Relaxed structures: BaPtGa3

In BaPtGa3, one Ga atom in 18 (5-fold site) was replaced by Li or Cd. All runs used one cell of 30 atoms, in which the atoms and the lattice relaxed.

BaPtGa3 (C2/c), relaxed in r2SCAN:
{"group": "C2/c", "cell": {"a": 6.517, "b": 10.604, "c": 6.265, "beta": 90.14}, "sites": [["Ba", "4e", 0, 0.2564, 0.75], ["Ga", "4e", 0, 0.1465, 0.25], ["Ga", "8f", 0.2428, 0.0004, 0], ["Pt", "4e", 0, 0.389, 0.25]]}

BaPtGa3 (C2/c), relaxed in PBEsol:
{"group": "C2/c", "cell": {"a": 6.45, "b": 10.53, "c": 6.201, "beta": 90.15}, "sites": [["Ba", "4e", 0, 0.2575, 0.75], ["Ga", "4e", 0, 0.1484, 0.25], ["Ga", "8f", 0.2402, 0.0004, 0], ["Pt", "4e", 0, 0.3891, 0.25]]}

BaPtGa3 (C2/c), relaxed in HSE06:
{"group": "C2/c", "cell": {"a": 6.526, "b": 10.646, "c": 6.244, "beta": 90.13}, "sites": [["Ba", "4e", 0, 0.2588, 0.75], ["Ga", "4e", 0, 0.1511, 0.25], ["Ga", "8f", 0.2378, 0.0004, 0.0001], ["Pt", "4e", 0, 0.3924, 0.25]]}

Li substituting for Ga (5-fold site) in BaPtGa3 (C2/c), 1 in 18, relaxed in r2SCAN:
30
Lattice="-3.2406 -5.33 -6.303 -3.2406 5.33 -6.303 6.4777 0 -6.3012" pbc="T T T"
Ga -1.589 0.013 -15.76
Ga 1.537 0.001 -15.798
Ga 0.008 -1.568 -14.198
Ga -1.581 0 -12.601
Ga 1.55 -0.005 -12.56
Ga -4.91 0.044 -12.546
Ga 3.221 -3.734 -10.99
Ba -0.002 -2.693 -11.029
Pt -3.251 -1.186 -11.036
Pt 3.247 -1.186 -11.023
Ga -0.002 1.555 -11.029
Ba -3.233 2.597 -11.015
Ba 3.229 2.597 -11.044
Pt -0.002 4.14 -11.029
Ga -1.555 -0.005 -9.498
Ga 1.577 0 -9.457
Pt -0.02 -4.151 -7.864
Ba -3.241 -2.639 -7.879
Ba 3.237 -2.601 -7.857
Ga -0.012 -1.568 -7.861
Pt -3.241 1.009 -7.879
Pt 3.257 1.179 -7.891
Ba -0.001 2.729 -7.898
Li -3.241 3.703 -7.879
Ga -1.541 0.001 -6.261
Ga 1.585 0.013 -6.298
Ga 4.892 0.058 -6.242
Ga 0.015 1.596 -4.765
Ga -1.572 0.044 -3.212
Ga 1.585 0.058 -3.21

Li substituting for Ga (5-fold site) in BaPtGa3 (C2/c), 1 in 18, relaxed in PBEsol:
30
Lattice="-3.2049 -5.2932 -6.2221 -3.2049 5.2932 -6.2221 6.4077 0 -6.221" pbc="T T T"
Ga -1.547 0.014 -15.555
Ga 1.496 0.003 -15.591
Ga 0.009 -1.584 -14.014
Ga -4.908 0.038 -12.401
Ga -1.539 -0.002 -12.445
Ga 1.512 -0.004 -12.401
Ba -0.001 -2.699 -10.888
Pt -3.222 -1.162 -10.899
Pt 3.219 -1.162 -10.877
Ga -0.001 1.574 -10.888
Ba -3.201 2.554 -10.88
Ba 3.198 2.554 -10.896
Pt -0.001 4.123 -10.888
Ga 3.187 -3.676 -10.843
Ga -1.514 -0.004 -9.375
Ga 1.536 -0.002 -9.332
Pt -0.028 -4.133 -7.765
Ba -3.205 -2.589 -7.778
Ba 3.205 -2.564 -7.753
Ga -0.011 -1.584 -7.762
Pt -3.205 1.012 -7.778
Pt 3.231 1.16 -7.789
Ba -0.003 2.729 -7.801
Li -3.205 3.636 -7.778
Ga -1.498 0.003 -6.185
Ga 1.544 0.014 -6.221
Ga 4.887 0.049 -6.172
Ga 0.015 1.617 -4.711
Ga -1.502 0.038 -3.154
Ga 1.521 0.049 -3.16

Li substituting for Ga (5-fold site) in BaPtGa3 (C2/c), 1 in 18, relaxed in HSE06:
30
Lattice="-3.2375 -5.3571 -6.2684 -3.2375 5.3571 -6.2684 6.4771 0 -6.2694" pbc="T T T"
Ga -1.544 0.021 -15.673
Ga 1.5 0.007 -15.716
Ga 0.015 -1.629 -14.12
Ga -4.983 0.04 -12.486
Ga -1.54 0.004 -12.536
Ga 1.519 -0.001 -12.485
Ba 0.001 -2.743 -10.97
Pt -3.256 -1.147 -10.993
Ga 0.001 1.62 -10.97
Ba -3.233 2.572 -10.97
Ba 3.235 2.572 -10.97
Pt 0.001 4.21 -10.97
Ga 3.226 -3.688 -10.916
Pt 3.259 -1.147 -10.947
Ga -1.516 -0.001 -9.455
Ga 1.542 0.004 -9.404
Ba -0.002 2.781 -7.867
Pt -0.041 -4.223 -7.826
Ba -3.237 -2.601 -7.836
Ba 3.241 -2.576 -7.805
Ga -0.012 -1.629 -7.821
Pt -3.237 0.963 -7.836
Pt 3.28 1.134 -7.846
Li -3.237 3.621 -7.836
Ga 1.546 0.021 -6.268
Ga -1.498 0.007 -6.224
Ga 4.968 0.051 -6.21
Ga 0.014 1.669 -4.756
Ga -1.492 0.04 -3.185
Ga 1.51 0.051 -3.193

Cd substituting for Ga (5-fold site) in BaPtGa3 (C2/c), 1 in 18, relaxed in r2SCAN:
30
Lattice="-3.266 -5.3124 -6.3479 -3.266 5.3124 -6.3479 6.526 0 -6.3449" pbc="T T T"
Ga -1.627 -0.007 -15.885
Ga 1.591 -0.019 -15.882
Ga -0.008 -1.556 -14.297
Ga -1.612 -0.005 -12.68
Ga 1.583 -0.018 -12.691
Ga -4.833 0.061 -12.586
Ga 3.249 -3.768 -11.096
Ba -0.004 -2.654 -11.107
Pt -3.243 -1.211 -11.073
Pt 3.236 -1.211 -11.141
Ga -0.004 1.511 -11.107
Ba -3.255 2.61 -11.09
Ba 3.248 2.61 -11.124
Pt -0.004 4.07 -11.107
Ga 4.826 0.061 -9.628
Ga -1.59 -0.018 -9.523
Ga 1.605 -0.005 -9.534
Pt 0.015 -4.126 -7.924
Ba -3.267 -2.675 -7.935
Ba 3.247 -2.619 -7.931
Ga 0.001 -1.556 -7.917
Pt -3.267 1.071 -7.935
Pt 3.244 1.186 -7.943
Ba 0.012 2.693 -7.935
Cd -3.267 3.885 -7.935
Ga -1.598 -0.019 -6.332
Ga 1.62 -0.007 -6.329
Ga 4.821 0.085 -6.244
Ga 0.01 1.544 -4.771
Ga 1.704 0.085 -3.275

Cd substituting for Ga (5-fold site) in BaPtGa3 (C2/c), 1 in 18, relaxed in PBEsol:
30
Lattice="-3.234 -5.2735 -6.274 -3.234 5.2735 -6.274 6.4599 0 -6.2699" pbc="T T T"
Ga -1.59 -0.007 -15.698
Ga 1.551 -0.018 -15.691
Ga -0.01 -1.564 -14.129
Ga -1.577 -0.009 -12.533
Ga 1.544 -0.017 -12.547
Ga -4.816 0.06 -12.449
Ga 3.217 -3.719 -10.962
Ba -0.005 -2.655 -10.977
Pt 3.204 -1.197 -11.012
Ga -0.005 1.52 -10.977
Ba -3.225 2.571 -10.962
Ba 3.215 2.571 -10.992
Pt -0.005 4.044 -10.977
Pt -3.214 -1.197 -10.942
Ga -1.554 -0.017 -9.407
Ga 1.567 -0.009 -9.421
Pt 0.015 -4.098 -7.831
Ba -3.235 -2.637 -7.842
Ba 3.212 -2.584 -7.836
Ga 0 -1.564 -7.826
Pt -3.235 1.076 -7.842
Pt 3.21 1.175 -7.849
Ba 0.013 2.69 -7.844
Cd -3.235 3.832 -7.842
Ga -1.561 -0.018 -6.263
Ga 1.58 -0.007 -6.256
Ga 4.804 0.081 -6.179
Ga 0.008 1.555 -4.718
Ga -1.653 0.06 -3.235
Ga 1.655 0.081 -3.227

Cd substituting for Ga (5-fold site) in BaPtGa3 (C2/c), 1 in 18, relaxed in HSE06:
30
Lattice="-3.269 -5.3377 -6.3245 -3.269 5.3377 -6.3245 6.5318 0 -6.3214" pbc="T T T"
Ga -1.588 -0.002 -15.822
Ga 1.55 -0.012 -15.826
Ga -0.003 -1.617 -14.24
Ga -1.577 -0.004 -12.635
Ga 1.545 -0.015 -12.641
Ga -4.899 0.058 -12.536
Ba -0.004 -2.702 -11.066
Pt 3.241 -1.174 -11.098
Ga -0.004 1.569 -11.066
Ba -3.259 2.583 -11.064
Ba 3.252 2.583 -11.068
Pt -0.004 4.131 -11.066
Ga 3.254 -3.726 -11.042
Pt -3.248 -1.174 -11.035
Ga -1.552 -0.015 -9.492
Ga 1.569 -0.004 -9.497
Pt -0.001 -4.195 -7.895
Ba -3.27 -2.648 -7.905
Ba 3.247 -2.596 -7.894
Ga -0.004 -1.617 -7.892
Pt -3.27 1.026 -7.905
Pt 3.263 1.143 -7.912
Ba 0.015 2.742 -7.914
Cd -3.27 3.828 -7.905
Ga -1.557 -0.012 -6.306
Ga 1.581 -0.002 -6.31
Ga 4.885 0.089 -6.21
Ga 0.008 1.612 -4.766
Ga -1.64 0.058 -3.275
Ga 1.646 0.089 -3.274
